Relaxed structures: MgBiS2Br

The outermost plane of Bi on both faces of a (100) film of MgBiS2Br was replaced by In, Sb or La. The film has 20 atoms in its cell. They relaxed, at the in-plane lattice that an earlier step gave it.

A (100) film of MgBiS2Br, about 13 Å thick (on the ordered crystal's own axes), relaxed in PBEsol:
20
Lattice="3.906 0 0 0 9.4501 0 0 0 24.7111" pbc="T T F"
Bi 0 1.806 6.889
Br 0 5.119 7.442
S 0 8.84 7.443
S 1.953 2.216 8.562
Mg 1.953 9.113 9.086
Mg 1.953 4.705 9.192
S 1.953 6.94 10.228
S 0 0.302 10.942
Br 0 3.908 10.907
Bi 0 7.395 12.046
Bi 1.953 1.636 12.665
Br 1.953 5.123 13.804
S 1.953 8.729 13.769
S 0 2.091 14.483
Mg 0 4.326 15.519
Mg 0 9.368 15.625
S 0 6.815 16.149
S 1.953 0.191 17.268
Br 1.953 3.912 17.269
Bi 1.953 7.225 17.822

A (100) film of MgBiS2Br, about 13 Å thick (on the ordered crystal's own axes), with In for the outermost Bi, relaxed in PBEsol:
20
Lattice="3.906 0 0 0 9.4501 0 0 0 23.9289" pbc="T T F"
S 0 0.473 5.931
Br 0 5.206 6.574
In 0 2.616 7.033
Mg 1.953 0.036 7.37
S 1.953 2.537 8.517
Mg 1.953 5.225 8.716
S 1.953 7.684 8.939
Br 0 4.803 10.39
S 0 1.054 10.934
Bi 0 7.912 11.016
Bi 1.953 1.119 12.913
S 1.953 7.976 12.995
Br 1.953 4.228 13.539
S 0 1.347 14.989
Mg 0 3.806 15.213
S 0 6.494 15.412
Mg 0 8.994 16.559
In 1.953 6.415 16.896
Br 1.953 3.824 17.355
S 1.953 8.558 17.997

A (100) film of MgBiS2Br, about 13 Å thick (on the ordered crystal's own axes), with Sb for the outermost Bi, relaxed in PBEsol:
20
Lattice="3.906 0 0 0 9.4501 0 0 0 23.9289" pbc="T T F"
Sb 0 1.747 6.534
Br 0 5.11 7.056
S 0 8.879 7.072
S 1.953 2.203 8.109
Mg 1.953 9.138 8.738
Mg 1.953 4.698 8.775
S 1.953 6.936 9.829
Br 0 3.894 10.503
S 0 0.302 10.558
Bi 0 7.382 11.643
Bi 1.953 1.649 12.286
Br 1.953 5.137 13.425
S 1.953 8.729 13.371
S 0 2.095 14.1
Mg 0 4.333 15.154
Mg 0 9.343 15.191
S 0 6.828 15.82
S 1.953 0.152 16.857
Br 1.953 3.921 16.873
Sb 1.953 7.284 17.395

A (100) film of MgBiS2Br, about 13 Å thick (on the ordered crystal's own axes), with La for the outermost Bi, relaxed in PBEsol:
20
Lattice="3.906 0 0 0 9.4501 0 0 0 23.9289" pbc="T T F"
La 0 2.094 6.546
Br 0 5.096 6.949
S 0 8.979 6.915
S 1.953 2.274 8.313
Mg 1.953 9.158 8.537
Mg 1.953 4.711 8.939
S 1.953 7.021 9.75
S 0 0.345 10.55
Br 0 4.076 10.591
Bi 0 7.446 11.612
Bi 1.953 1.585 12.317
Br 1.953 4.955 13.338
S 1.953 8.686 13.379
S 0 2.01 14.179
Mg 0 4.32 14.99
Mg 0 9.323 15.392
S 0 6.757 15.616
S 1.953 0.052 17.014
Br 1.953 3.934 16.98
La 1.953 6.937 17.383
